Relaxed surfaces of GeClBr (P3m1)

Miller indices refer to the conventional cell with roughly a = 4.0 Å, c = 6.4 Å. A slab's termination, or an adsorbate's site, needn't be the most stable one. Unless it was free, the lattice is the bulk crystal's, which may come from another functional.

A (0001) slab (2 Br, 2 Cl and 2 Ge atoms), relaxed in r2SCAN with the first 2 atoms held:
6
Lattice="3.9627 0 0 -1.9813 3.4318 0 0 0 23.318" pbc="T T F"
Cl 0 2.288 10.021
Br 1.981 1.144 13.297
Br 1.981 1.144 6.951
Ge 0 0 8.592
Ge 0 0 14.938
Cl 0 2.288 16.367

A (11-20) slab (16 Br, 16 Cl and 16 Ge atoms), relaxed in r2SCAN with the first 18 atoms held:
48
Lattice="6.3468 0 0 0 13.727 0 0 0 29.7506" pbc="T T F"
Ge 6.329 0 12.894
Br 4.696 2.288 12.894
Cl 1.421 4.576 12.894
Ge 6.329 6.864 12.894
Br 4.696 9.151 12.894
Cl 1.421 11.439 12.894
Cl 1.421 1.144 14.875
Ge 6.329 3.432 14.875
Br 4.696 5.72 14.875
Cl 1.421 8.007 14.875
Ge 6.329 10.295 14.875
Br 4.696 12.583 14.875
Ge 6.329 0 16.857
Br 4.696 2.288 16.857
Cl 1.421 4.576 16.857
Ge 6.329 6.864 16.857
Br 4.696 9.151 16.857
Cl 1.421 11.439 16.857
Cl 1.263 8.152 6.987
Ge 6.299 10.044 7.03
Br 4.352 12.983 6.979
Ge 5.876 0.18 8.578
Cl 1.271 11.152 8.64
Br 4.596 9.318 8.873
Br 4.576 2.276 9.035
Cl 1.485 4.743 9.041
Ge 6.34 6.508 8.99
Cl 1.278 7.794 10.56
Br 4.738 12.6 10.729
Ge 6.193 10.32 10.776
Ge 0.018 3.278 10.973
Br 4.677 5.743 11.037
Cl 1.43 1.249 11.13
Cl 1.43 8.113 18.621
Br 4.677 12.607 18.713
Ge 0.018 10.142 18.777
Ge 6.193 3.456 18.974
Br 4.738 5.737 19.022
Cl 1.278 0.931 19.191
Br 4.576 9.139 20.715
Cl 1.485 11.607 20.709
Ge 6.34 13.372 20.76
Br 4.596 2.455 20.877
Cl 1.271 4.288 21.111
Ge 5.876 7.044 21.173
Ge 6.299 3.18 22.721
Cl 1.263 1.288 22.763
Br 4.352 6.119 22.772

A (01-13) slab (9 Br, 9 Cl and 9 Ge atoms), relaxed in r2SCAN with the first 11 atoms held:
27
Lattice="3.9627 0 0 -1.9813 12.0944 0 0 0 29.7209" pbc="T T F"
Br 1.981 4.003 11.966
Cl 0 10.483 12.353
Ge 1.981 8.754 12.977
Br 0 6.924 13.766
Cl 0 1.31 14.154
Ge 0 11.676 14.778
Br 1.981 9.845 15.567
Cl 1.981 4.231 15.954
Ge 0 2.503 16.579
Br 1.981 0.672 17.368
Cl 0 7.153 17.755
Cl 1.981 1.877 6.756
Ge 1.98 11.688 7.198
Br -0.001 9.987 7.635
Cl -0.001 4.237 8.535
Ge 1.981 2.635 8.951
Br -0.001 0.376 9.548
Cl 1.981 7.617 10.671
Ge 0 5.747 11.316
Ge 1.981 5.493 18.239
Br 0 3.605 19.113
Cl 1.981 10.583 20.051
Ge 0 8.469 20.577
Br 1.981 6.699 21.102
Cl 1.981 0.938 21.475
Ge 1.981 11.608 22.134
Br 0 9.33 22.931

A (10-12) slab (14 Br, 14 Cl and 14 Ge atoms), relaxed in r2SCAN with the first 20 atoms held:
42
Lattice="7.9253 0 0 0 9.3482 0 0 0 30.2094" pbc="T T F"
Ge 0 4.297 11.61
Ge 3.963 4.297 11.61
Br 0 1.509 11.964
Br 3.963 1.509 11.964
Cl 1.981 4.434 13.443
Cl 5.944 4.434 13.443
Ge 1.981 1.777 13.94
Ge 5.944 1.777 13.94
Br 1.981 8.337 14.294
Br 5.944 8.337 14.294
Cl 0 1.914 15.773
Cl 3.963 1.914 15.773
Ge 0 8.606 16.27
Ge 3.963 8.606 16.27
Br 0 5.818 16.624
Br 3.963 5.818 16.624
Cl 1.981 8.743 18.102
Cl 5.944 8.743 18.102
Ge 1.981 6.086 18.6
Ge 5.944 6.086 18.6
Br 7.74 6.72 7.049
Ge 0.229 9.32 7.058
Br 4.054 6.575 7.232
Cl 6.236 0.421 8.168
Cl 1.637 0.02 8.929
Ge 5.781 6.913 8.906
Br 5.94 4.249 9.522
Ge 1.918 6.764 9.451
Br 2 3.907 9.705
Cl 3.709 7.023 11.047
Cl 0.234 6.888 11.223
Br 1.791 3.281 18.929
Br 6.031 3.139 19.361
Cl 4.054 6.357 20.313
Cl 7.91 6.306 20.351
Ge 0.184 3.463 20.888
Br 0.244 0.8 21.232
Br 4.071 0.742 21.402
Ge 4.219 3.399 21.431
Ge 2.077 0.603 22.973
Cl 5.831 3.576 22.981
Cl 2.132 2.832 23.499
